Relaxed structures: P6/mmm HfB2(11-20) on P63mc GaN(11-20)

3 cells of HfB2(11-20) on 2 of GaN(11-20), with [1-100] along [1-100]; the film is strained by +1.6% and −0.6% in the plane and +0.2% along its normal. The learned potential PET-MAD placed the film on the substrate, for up to three pairs of terminations. DFT then relaxed up to 6 Å on each side of the interface, with the rest of the substrate held and the rest of the film rigid, and the same atoms of each slab alone.

The interface (48 B, 48 Ga, 24 Hf and 48 N atoms), relaxed in r2SCAN+rVV10:
168
Lattice="0 5.512 0 -10.3655 0 0 0 0 44.8" pbc="T T F"
N -7.115 0.934 7.253
N -1.933 0.934 7.253
N -9.708 4.575 7.254
N -4.525 4.575 7.254
Ga -5.309 0.725 7.482
Ga -0.126 0.725 7.482
Ga -7.901 4.783 7.48
Ga -2.718 4.783 7.48
N -9.723 1.835 8.84
N -4.54 1.835 8.84
Ga -7.774 1.857 8.802
Ga -2.591 1.857 8.802
N -7.133 3.675 8.84
Ga -5.184 3.653 8.801
N -1.95 3.675 8.84
Ga -0.002 3.653 8.801
N -7.143 0.927 10.43
N -1.96 0.927 10.43
N -9.734 4.583 10.43
N -4.551 4.583 10.43
Ga -5.188 0.911 10.458
Ga -0.005 0.911 10.458
Ga -7.779 4.6 10.457
Ga -2.597 4.6 10.457
N -9.727 1.837 12.024
Ga -7.774 1.837 12.024
N -4.544 1.837 12.024
Ga -2.592 1.837 12.024
N -7.135 3.675 12.024
Ga -5.183 3.675 12.024
N -1.953 3.675 12.024
Ga 0 3.675 12.024
N -7.135 0.919 13.616
Ga -5.183 0.919 13.616
N -1.953 0.919 13.616
Ga 0 0.919 13.616
N -9.727 4.593 13.616
Ga -7.774 4.593 13.616
N -4.544 4.593 13.616
Ga -2.592 4.593 13.616
N -9.727 1.837 15.207
Ga -7.774 1.837 15.207
N -4.544 1.837 15.207
Ga -2.592 1.837 15.207
N -7.135 3.675 15.207
Ga -5.183 3.675 15.207
N -1.953 3.675 15.207
Ga 0 3.675 15.207
N -7.135 0.919 16.798
Ga -5.183 0.919 16.798
N -1.953 0.919 16.798
Ga 0 0.919 16.798
N -9.727 4.593 16.798
Ga -7.774 4.593 16.798
N -4.544 4.593 16.798
Ga -2.592 4.593 16.798
N -9.727 1.837 18.389
Ga -7.774 1.837 18.389
N -4.544 1.837 18.389
Ga -2.592 1.837 18.389
N -7.135 3.675 18.389
Ga -5.183 3.675 18.389
N -1.953 3.675 18.389
Ga 0 3.675 18.389
N -7.119 0.892 19.948
Ga -0.024 0.931 19.94
Ga -7.799 4.597 19.922
Ga -5.171 0.912 20.019
N -1.976 0.931 20.003
N -9.755 4.614 19.969
N -4.518 4.588 19.987
Ga -2.577 4.587 20.028
N -9.701 1.914 21.443
N -7.072 3.611 21.398
Ga -7.754 1.818 21.518
Ga -2.641 1.835 21.612
Ga -5.141 3.669 21.576
Ga -0.038 3.702 21.584
N -4.581 1.81 21.69
N -1.991 3.68 21.696
Ga -0.018 0.983 22.947
Ga -7.685 4.543 22.897
N -9.637 4.755 23.008
N -7.182 0.837 23.103
N -1.962 0.874 23.134
N -4.592 4.585 23.223
Ga -5.246 0.944 23.376
Ga -2.614 4.578 23.395
N -10.094 2.174 24.436
N -7.365 3.389 24.415
Ga -8.175 1.53 24.625
Ga -5.442 3.771 24.733
Ga -9.366 4.014 24.732
Ga -1.76 1.796 24.777
N -2.123 3.787 25.143
N -5.059 1.732 25.176
B -5.251 0.9 26.488
B -1.927 4.601 26.473
B -1.892 0.855 26.637
Hf -7.04 2.821 26.646
Hf -3.599 2.752 26.617
B -5.275 4.65 26.639
B -8.649 0.879 26.654
Hf -0.109 2.671 26.67
B -8.85 4.629 26.682
Hf -0.137 0.002 28.126
B -5.316 1.843 28.106
B -1.873 1.826 28.149
B -1.855 3.658 28.095
Hf -7.024 5.503 28.133
Hf -3.584 5.508 28.133
B -8.728 1.836 28.16
B -8.793 3.665 28.166
B -5.3 3.677 28.151
B -8.758 0.913 29.724
B -5.308 0.917 29.699
B -1.86 0.91 29.724
Hf -0.13 2.748 29.739
Hf -7.035 2.753 29.74
Hf -3.584 2.751 29.73
B -8.771 4.587 29.728
B -5.307 4.592 29.727
B -1.858 4.585 29.694
B -8.765 1.829 31.291
B -5.309 1.833 31.282
B -1.856 1.828 31.288
B -8.766 3.672 31.291
B -5.31 3.674 31.289
B -1.857 3.669 31.279
Hf -7.036 5.509 31.29
Hf -3.582 5.507 31.289
Hf -0.13 5.505 31.288
B -8.766 0.915 32.854
B -5.31 0.915 32.854
B -1.855 0.915 32.854
Hf -7.038 2.751 32.854
Hf -3.583 2.751 32.854
Hf -0.128 2.751 32.854
B -8.765 4.586 32.854
B -5.31 4.586 32.854
B -1.855 4.586 32.854
B -8.764 1.829 34.411
B -5.309 1.829 34.411
B -1.854 1.829 34.411
B -8.765 3.673 34.41
B -5.31 3.673 34.41
B -1.854 3.673 34.41
Hf -7.038 5.508 34.429
Hf -3.583 5.508 34.429
Hf -0.128 5.508 34.429
B -8.764 0.912 35.991
B -5.309 0.912 35.991
B -1.854 0.912 35.991
Hf -7.037 2.75 35.997
Hf -3.582 2.75 35.997
Hf -0.126 2.75 35.997
B -8.765 4.589 35.993
B -5.31 4.589 35.993
B -1.855 4.589 35.993
B -8.764 1.865 37.498
B -5.309 1.865 37.498
B -1.854 1.865 37.498
B -8.767 3.63 37.495
B -5.311 3.63 37.495
B -1.856 3.63 37.495
Hf -7.038 5.506 37.572
Hf -3.583 5.506 37.572
Hf -0.127 5.506 37.572

The strained slab of P6/mmm HfB2(11-20) alone (48 B and 24 Hf atoms), relaxed in r2SCAN+rVV10:
72
Lattice="0 5.512 0 -10.3655 0 0 0 0 24" pbc="T T F"
Hf -7.047 2.751 6.46
Hf -3.591 2.751 6.46
Hf -0.137 2.751 6.46
B -8.774 0.87 6.575
B -5.319 0.87 6.575
B -1.864 0.87 6.575
B -8.774 4.63 6.574
B -5.319 4.63 6.574
B -1.864 4.63 6.574
Hf -7.047 5.506 8.049
Hf -3.591 5.506 8.049
Hf -0.136 5.506 8.049
B -8.774 1.84 8.056
B -5.319 1.84 8.056
B -1.864 1.84 8.056
B -8.774 3.66 8.056
B -5.319 3.66 8.056
B -1.864 3.66 8.056
B -8.774 0.921 9.646
B -5.319 0.921 9.646
B -1.864 0.921 9.646
B -8.774 4.579 9.646
B -5.319 4.579 9.646
B -1.864 4.579 9.646
Hf -7.047 2.75 9.66
Hf -3.591 2.75 9.66
Hf -0.136 2.75 9.66
B -8.774 1.826 11.214
B -5.319 1.826 11.214
B -1.864 1.826 11.214
B -8.774 3.675 11.214
B -5.319 3.675 11.214
B -1.864 3.675 11.214
Hf -7.047 5.506 11.226
Hf -3.592 5.506 11.226
Hf -0.136 5.506 11.226
B -8.774 0.915 12.781
B -5.319 0.915 12.781
B -1.864 0.915 12.781
Hf -7.047 2.75 12.781
Hf -3.592 2.75 12.781
Hf -0.136 2.75 12.781
B -8.774 4.586 12.781
B -5.319 4.586 12.781
B -1.864 4.586 12.781
B -8.773 1.828 14.337
B -5.318 1.828 14.337
B -1.863 1.828 14.337
B -8.774 3.672 14.337
B -5.318 3.672 14.337
B -1.863 3.672 14.337
Hf -7.047 5.508 14.356
Hf -3.592 5.508 14.356
Hf -0.137 5.508 14.356
B -8.773 0.911 15.918
B -5.318 0.911 15.918
B -1.862 0.911 15.918
Hf -7.046 2.749 15.924
Hf -3.59 2.749 15.924
Hf -0.135 2.749 15.924
B -8.774 4.588 15.92
B -5.319 4.588 15.92
B -1.864 4.588 15.92
B -8.773 1.865 17.425
B -5.318 1.865 17.425
B -1.863 1.865 17.425
B -8.775 3.629 17.422
B -5.32 3.629 17.422
B -1.865 3.629 17.422
Hf -7.046 5.506 17.499
Hf -3.591 5.506 17.499
Hf -0.136 5.506 17.499
